Relaxed crystal structures

Ta3SeBr7 (P3m1), relaxed in r2SCAN+rVV10:
{"group": "P3m1", "cell": {"a": 7.101, "c": 6.464}, "sites": [["Ta", "3d", 0.1345, 0.8655, 0], ["Se", "1a", 0, 0, 0.2934], ["Br", "1b", "1/3", "2/3", 0.7823], ["Br", "3d", 0.5013, 0.4987, 0.2195], ["Br", "3d", 0.8307, 0.1693, 0.7383]]}

KTl2TaSe4 (I-42m), relaxed in r2SCAN+rVV10:
{"group": "I-42m", "cell": {"a": 7.875, "c": 7.923}, "sites": [["Ta", "2a", 0, 0, 0], ["K", "2b", 0, 0, 0.5], ["Tl", "4c", 0, 0.5, 0], ["Se", "8i", 0.1791, 0.1791, 0.169]]}

K2InTaSe4 (I-42m), relaxed in r2SCAN+rVV10:
{"group": "I-42m", "cell": {"a": 7.91, "c": 7.783}, "sites": [["Ta", "2a", 0, 0, 0], ["In", "2b", 0, 0, 0.5], ["K", "4c", 0, 0.5, 0], ["Se", "8i", 0.1688, 0.1688, 0.1917]]}

Na2TlTaSe4 (I-42m), relaxed in r2SCAN+rVV10:
{"group": "I-42m", "cell": {"a": 7.33, "c": 8.068}, "sites": [["Ta", "2a", 0, 0, 0], ["Tl", "2b", 0, 0, 0.5], ["Na", "4c", 0, 0.5, 0], ["Se", "8i", 0.1892, 0.1892, 0.1724]]}

CsTl2TaSe4 (I-42m), relaxed in r2SCAN+rVV10:
{"group": "I-42m", "cell": {"a": 7.895, "c": 8.565}, "sites": [["Ta", "2a", 0, 0, 0], ["Cs", "2b", 0, 0, 0.5], ["Tl", "4c", 0, 0.5, 0], ["Se", "8i", 0.1793, 0.1793, 0.155]]}

RbTl2TaSe4 (I-42m), relaxed in r2SCAN+rVV10:
{"group": "I-42m", "cell": {"a": 7.869, "c": 8.211}, "sites": [["Ta", "2a", 0, 0, 0], ["Rb", "2b", 0, 0, 0.5], ["Tl", "4c", 0, 0.5, 0], ["Se", "8i", 0.1799, 0.1799, 0.1618]]}

TaSeF3 (Imm2), relaxed in r2SCAN+rVV10:
{"group": "Imm2", "cell": {"a": 4.01, "b": 9.051, "c": 5.382}, "sites": [["Ta", "2a", 0, 0, 0], ["Se", "2a", 0, 0, 0.4226], ["F", "2b", 0.5, 0, 0.9473], ["F", "4d", 0, 0.1979, 0.9018]]}

TaSe2Br2 (C2/m), relaxed in r2SCAN+rVV10:
{"group": "C2/m", "cell": {"a": 6.631, "b": 11.657, "c": 7.104, "beta": 111.47}, "sites": [["Ta", "4g", 0, 0.1247, 0], ["Se", "4i", 0.1439, 0, 0.3316], ["Se", "4i", 0.351, 0, 0.1338], ["Br", "8j", 0.279, 0.2902, 0.2307]]}
